Relaxed structures: Fm-3m ZrN(100) on Im-3m W(110)

4 cells of ZrN(100) on 6 of W(110), with [001] along [1-10]; the film is strained by +3.5% and −2.5% in the plane and +0.1% along its normal. The learned potential PET-MAD placed the film on the substrate, for up to three pairs of terminations. DFT then relaxed up to 6 Å on each side of the interface, with the rest of the substrate held and the rest of the film rigid, and the same atoms of each slab alone.

The interface (24 N, 36 W and 24 Zr atoms), relaxed in r2SCAN+rVV10:
84
Lattice="-3.6475 2.5792 0 -5.4713 -7.7376 0 0 0 38.4" pbc="T T F"
W -7.294 -6.445 6.622
W -4.558 -6.445 6.622
W -5.47 -3.866 6.622
W -2.735 -3.866 6.622
W -3.647 -1.287 6.622
W -0.911 -1.287 6.622
W -5.47 -7.736 8.773
W -6.382 -5.157 8.773
W -3.646 -5.157 8.773
W -4.558 -2.578 8.773
W -1.822 -2.578 8.773
W -2.734 0.001 8.773
W -4.559 -6.448 11.001
W -5.471 -3.869 11.001
W -2.736 -3.869 11.001
W -3.648 -1.29 11.001
W -0.912 -1.29 11.001
W -1.824 1.29 11.001
W -5.456 -7.715 13.217
W -1.839 -2.601 13.217
W -2.736 0 13.196
W -3.648 -5.158 13.277
W -6.366 -5.134 13.254
W -4.577 -2.603 13.254
W -0.912 -1.289 15.349
W -7.266 -6.406 15.393
W -3.677 -1.33 15.394
W -4.547 -6.43 15.543
W -2.748 -3.886 15.542
W -5.471 -3.868 15.635
W -2.736 0.001 17.363
W -1.759 -2.487 17.566
W -0.064 -0.09 17.567
W -6.468 -5.278 17.858
W -4.475 -2.458 17.855
W -3.647 -5.156 17.998
Zr -2.735 0.002 20.024
Zr -4.972 -7.03 20.174
Zr -5.47 -3.865 20.209
Zr -2.32 -3.28 20.174
N -6.806 -5.755 20.326
N -3.647 -5.155 20.299
N -4.134 -1.976 20.328
N -0.91 -1.286 20.432
N -5.014 -7.088 22.528
N -5.47 -3.865 22.534
N -2.279 -3.221 22.528
Zr -0.91 -1.286 22.545
N -2.735 0.003 22.525
Zr -6.851 -5.819 22.572
Zr -3.646 -5.155 22.579
Zr -4.088 -1.911 22.573
Zr -5.014 -7.089 24.864
N -6.838 -5.799 24.864
N -3.646 -5.154 24.864
Zr -5.47 -3.865 24.864
Zr -2.278 -3.22 24.864
N -4.102 -1.93 24.864
N -0.91 -1.286 24.864
Zr -2.734 0.004 24.864
N -5.014 -7.089 27.157
Zr -6.838 -5.799 27.157
Zr -3.646 -5.154 27.157
N -5.47 -3.865 27.157
N -2.278 -3.22 27.157
Zr -4.102 -1.93 27.157
Zr -0.91 -1.286 27.157
N -2.734 0.004 27.157
Zr -5.014 -7.089 29.431
Zr -5.47 -3.865 29.431
Zr -2.278 -3.22 29.431
Zr -2.734 0.004 29.431
N -6.835 -5.799 29.462
N -7.291 -2.575 29.462
N -4.1 -1.93 29.462
N -4.556 1.294 29.462
Zr -6.836 -5.799 31.613
Zr -3.645 -5.154 31.613
Zr -4.101 -1.93 31.613
Zr -0.909 -1.285 31.613
N -8.656 -4.507 31.815
N -5.465 -3.862 31.815
N -5.921 -0.638 31.815
N -2.729 0.007 31.815

The strained slab of Fm-3m ZrN(100) alone (24 N and 24 Zr atoms), relaxed in r2SCAN+rVV10:
48
Lattice="-3.6475 2.5792 0 -5.4713 -7.7376 0 0 0 25.6" pbc="T T F"
N -6.838 -5.797 7.043
N -3.647 -5.152 7.043
N -4.103 -1.928 7.043
N -0.911 -1.283 7.043
Zr -5.014 -7.086 7.202
Zr -5.471 -3.862 7.202
Zr -2.279 -3.218 7.202
Zr -2.735 0.007 7.202
N -5.014 -7.086 9.346
N -5.47 -3.862 9.346
N -2.279 -3.217 9.346
N -2.735 0.007 9.346
Zr -6.838 -5.797 9.409
Zr -3.646 -5.152 9.409
Zr -4.102 -1.927 9.409
Zr -0.911 -1.283 9.409
Zr -5.014 -7.086 11.654
N -6.838 -5.796 11.654
N -3.646 -5.152 11.654
Zr -5.47 -3.862 11.654
Zr -2.279 -3.217 11.654
N -4.102 -1.928 11.654
N -0.911 -1.283 11.654
Zr -2.735 0.007 11.654
N -5.014 -7.086 13.947
Zr -6.838 -5.796 13.947
Zr -3.646 -5.152 13.947
N -5.47 -3.862 13.947
N -2.279 -3.217 13.947
Zr -4.102 -1.928 13.947
Zr -0.911 -1.283 13.947
N -2.735 0.007 13.947
Zr -5.014 -7.086 16.221
Zr -5.47 -3.862 16.221
Zr -2.279 -3.218 16.221
Zr -2.735 0.006 16.221
N -6.836 -5.796 16.252
N -3.644 -5.152 16.252
N -4.1 -1.928 16.252
N -0.908 -1.283 16.252
Zr -6.837 -5.796 18.403
Zr -3.645 -5.152 18.403
Zr -4.101 -1.928 18.403
Zr -0.909 -1.283 18.403
N -5.009 -7.083 18.605
N -5.465 -3.859 18.605
N -2.273 -3.214 18.605
N -2.729 0.01 18.605
